Relaxed crystal structures

Y2NI2F (Pccm), relaxed in r2SCAN+D4:
{"group": "Pccm", "cell": {"a": 5.65, "b": 9.298, "c": 5.663}, "sites": [["N", "2e", 0, 0, 0.25], ["F", "2f", 0.5, 0, 0.25], ["Y", "4q", 0.213, 0.1233, 0], ["I", "4q", 0.7434, 0.3221, 0]]}

Y2NI2F (Pccm), relaxed in vdW-DF3-opt2:
{"group": "Pccm", "cell": {"a": 5.628, "b": 9.043, "c": 5.643}, "sites": [["N", "2e", 0, 0, 0.25], ["F", "2f", 0.5, 0, 0.25], ["Y", "4q", 0.2138, 0.1276, 0], ["I", "4q", 0.7438, 0.3301, 0]]}

YNbN2I2 (P2/c), relaxed in r2SCAN+D4:
{"group": "P2/c", "cell": {"a": 5.713, "b": 9.581, "c": 5.51, "beta": 94.36}, "sites": [["Nb", "2e", 0, 0.0768, 0.25], ["Y", "2f", 0.5, 0.8941, 0.25], ["N", "4g", 0.2251, 0.9763, 0.495], ["I", "4g", 0.2337, 0.3299, 0.476]]}

YNbN2I2 (P21/m), relaxed in r2SCAN+D4:
{"group": "P2_1/m", "cell": {"a": 7.494, "b": 4.02, "c": 10.298, "beta": 100.82}, "sites": [["Nb", "2e", 0.16, 0.25, 0.0655], ["Y", "2e", 0.6519, 0.25, 0.1226], ["N", "2e", 0.119, 0.75, 0.0186], ["N", "2e", 0.362, 0.25, 0.9868], ["I", "2e", 0.3539, 0.25, 0.318], ["I", "2e", 0.8648, 0.75, 0.3283]]}

YMoN2I2 (P21/m), relaxed in r2SCAN+D4:
{"group": "P2_1/m", "cell": {"a": 7.249, "b": 4.084, "c": 10.333, "beta": 100.96}, "sites": [["Y", "2e", 0.1577, 0.25, 0.127], ["Mo", "2e", 0.6594, 0.25, 0.0598], ["N", "2e", 0.3874, 0.25, 0.9725], ["N", "2e", 0.8602, 0.25, 0.9808], ["I", "2e", 0.6413, 0.25, 0.6653], ["I", "2e", 0.8464, 0.25, 0.3104]]}

YNbN2I2 (P21/m), relaxed in r2SCAN+D4:
{"group": "P2_1/m", "cell": {"a": 8.123, "b": 3.787, "c": 9.841, "beta": 90.46}, "sites": [["Nb", "2e", 0.1347, 0.25, 0.0796], ["Y", "2e", 0.6266, 0.25, 0.1095], ["N", "2e", 0.1111, 0.75, 0.9885], ["N", "2e", 0.3573, 0.25, 0.0242], ["I", "2e", 0.1411, 0.75, 0.3061], ["I", "2e", 0.6443, 0.75, 0.3504]]}

YNbN2I2 (C2/m), relaxed in r2SCAN+D4:
{"group": "C2/m", "cell": {"a": 20.354, "b": 4.021, "c": 7.497, "beta": 94.18}, "sites": [["Nb", "4i", 0.2822, 0, 0.15], ["Y", "4i", 0.3113, 0, 0.6316], ["N", "4i", 0.7587, 0, 0.1164], ["N", "4i", 0.2429, 0, 0.3644], ["I", "4i", 0.4079, 0, 0.3008], ["I", "4i", 0.9148, 0, 0.8095]]}

YNbN2I2 (C2/m), relaxed in r2SCAN+rVV10:
{"group": "C2/m", "cell": {"a": 20.144, "b": 4.019, "c": 7.481, "beta": 99.26}, "sites": [["Nb", "4i", 0.2832, 0, 0.871], ["Y", "4i", 0.3125, 0, 0.4066], ["N", "4i", 0.7591, 0, 0.8892], ["N", "4i", 0.2428, 0, 0.6309], ["I", "4i", 0.4113, 0, 0.7959], ["I", "4i", 0.9166, 0, 0.2864]]}

Y4CI5 (C2/m), relaxed in r2SCAN+D4:
{"group": "C2/m", "cell": {"a": 18.723, "b": 3.969, "c": 8.517, "beta": 102.96}, "sites": [["C", "2a", 0, 0, 0], ["I", "2c", 0, 0, 0.5], ["Y", "4i", 0.4997, 0, 0.1899], ["Y", "4i", 0.1316, 0, 0.0662], ["I", "4i", 0.666, 0, 0.345], ["I", "4i", 0.6696, 0, 0.8204]]}
